Relaxed point defects in Ni2Si (Pnma)

Each is one defect in a periodic cell, named by the atoms that it adds and removes. Nearby atoms may have rearranged, and its site needn't be the most stable one. Unless it was free, the lattice is the bulk crystal's, which may come from another functional.

One interstitial Ni atom (Ni49Si24), relaxed in r2SCAN with the lattice free:
73
Lattice="-4.9616 0 7.0388 0.0653 0 14.1234 0 11.1279 0" pbc="T T T"
Ni -0.062 8.366 0.36
Ni -0.822 2.802 3.076
Ni -1 6.371 3.057
Ni -1 10.36 3.057
Si -1.439 1.009 4.347
Si -1.439 4.594 4.347
Si -1.3 8.366 4.28
Ni -2.653 6.495 4.936
Ni -2.653 10.236 4.936
Ni -2.696 2.802 4.969
Ni -0.173 6.45 5.521
Ni -0.173 10.282 5.521
Ni -0.198 2.802 5.636
Si -3.569 8.366 5.919
Si -3.934 0.897 6.232
Si -3.934 4.707 6.232
Ni -1.654 0.948 6.634
Ni -1.654 4.656 6.634
Ni -1.492 8.366 6.661
Ni -3.374 2.802 7.436
Ni -3.287 6.556 7.486
Ni -3.287 10.176 7.486
Si -1.105 2.802 7.855
Si -1.02 6.488 7.873
Si -1.02 10.243 7.873
Ni -4.759 0.914 8.471
Ni -4.759 4.69 8.471
Ni -2.264 0.914 9.15
Ni -2.264 4.69 9.15
Ni -2.243 8.366 9.158
Ni -4.797 8.366 9.551
Si -3.502 2.802 9.719
Si -3.551 6.5 9.852
Si -3.551 10.231 9.852
Ni -0.804 2.802 10.114
Ni -0.717 6.475 10.144
Ni -0.717 10.257 10.144
Ni -4.147 1.002 10.97
Ni -4.147 4.601 10.97
Si -1.259 8.366 11.316
Si -1.269 0.985 11.383
Si -1.269 4.619 11.383
Ni -3.543 8.366 11.401
Ni -2.636 2.802 11.975
Ni -2.596 6.272 12.024
Ni -2.596 10.46 12.024
Ni -0.126 2.802 12.628
Ni -0.136 6.579 12.651
Ni -0.136 10.152 12.651
Si -3.847 0.986 13.254
Si -3.847 4.617 13.254
Ni -2.02 8.366 13.402
Si -4.197 8.366 13.478
Ni -1.546 0.978 13.673
Ni -1.546 4.626 13.673
Ni -3.248 2.802 14.496
Ni -3.374 6.464 14.491
Ni -3.374 10.267 14.491
Si -0.945 2.802 14.906
Si -1.087 6.499 14.863
Si -1.087 10.232 14.863
Ni -4.732 0.993 15.52
Ni -4.732 4.61 15.52
Ni -4.744 8.366 15.639
Ni -2.178 8.366 16.006
Ni -2.235 1.036 16.13
Ni -2.235 4.567 16.13
Si -3.506 2.802 16.802
Si -3.392 6.481 16.78
Si -3.392 10.251 16.78
Ni -3.956 8.366 17.914
Ni -3.997 0.948 18.039
Ni -3.997 4.655 18.039
